Relaxed crystal structures

Cr23C6 (Fm-3m), relaxed in r2SCAN:
{"group": "Fm-3m", "cell": {"a": 10.715}, "sites": [["Cr", "4a", 0, 0, 0], ["Cr", "8c", 0.25, 0.25, 0.25], ["Cr", "32f", 0.3824, 0.3824, 0.3824], ["Cr", "48h", 0, 0.17, 0.17], ["C", "24e", 0.2733, 0, 0]]}

MoCr22C6 (Fm-3m), relaxed in r2SCAN:
{"group": "Fm-3m", "cell": {"a": 10.717}, "sites": [["Mo", "4a", 0, 0, 0], ["Cr", "8c", 0.25, 0.25, 0.25], ["Cr", "32f", 0.3826, 0.3826, 0.3826], ["Cr", "48h", 0, 0.1716, 0.1716], ["C", "24e", 0.2729, 0, 0]]}

Mo2Cr21C6 (Fm-3m), relaxed in r2SCAN:
{"group": "Fm-3m", "cell": {"a": 10.709}, "sites": [["Mo", "8c", 0.25, 0.25, 0.25], ["Cr", "4a", 0, 0, 0], ["Cr", "32f", 0.384, 0.384, 0.384], ["Cr", "48h", 0, 0.1703, 0.1703], ["C", "24e", 0.2732, 0, 0]]}

Mo2Cr21C6 (Fm-3m), no spin, relaxed in r2SCAN:
{"group": "Fm-3m", "cell": {"a": 10.57}, "sites": [["Mo", "8c", 0.25, 0.25, 0.25], ["Cr", "4a", 0, 0, 0], ["Cr", "32f", 0.3839, 0.3839, 0.3839], ["Cr", "48h", 0, 0.1692, 0.1692], ["C", "24e", 0.276, 0, 0]]}

Ti7TaC8 (Fm-3m), relaxed in r2SCAN:
{"group": "Fm-3m", "cell": {"a": 8.693}, "sites": [["Ti", "4a", 0, 0, 0], ["Ti", "24d", 0, 0.25, 0.25], ["Ta", "4b", 0.5, 0.5, 0.5], ["C", "8c", 0.25, 0.25, 0.25], ["C", "24e", 0.2489, 0, 0]]}

PaC (Fm-3m), relaxed in r2SCAN:
{"group": "Fm-3m", "cell": {"a": 5.086}, "sites": [["Pa", "4a", 0, 0, 0], ["C", "4b", 0.5, 0.5, 0.5]]}

WCr22C6 (Fm-3m), relaxed in r2SCAN:
{"group": "Fm-3m", "cell": {"a": 10.724}, "sites": [["W", "4a", 0, 0, 0], ["Cr", "8c", 0.25, 0.25, 0.25], ["Cr", "32f", 0.3825, 0.3825, 0.3825], ["Cr", "48h", 0, 0.1717, 0.1717], ["C", "24e", 0.274, 0, 0]]}

Cr23C6 (Fm-3m), relaxed in PBEsol:
{"group": "Fm-3m", "cell": {"a": 10.433}, "sites": [["Cr", "4a", 0, 0, 0], ["Cr", "8c", 0.25, 0.25, 0.25], ["Cr", "32f", 0.3812, 0.3812, 0.3812], ["Cr", "48h", 0, 0.1698, 0.1698], ["C", "24e", 0.2764, 0, 0]]}
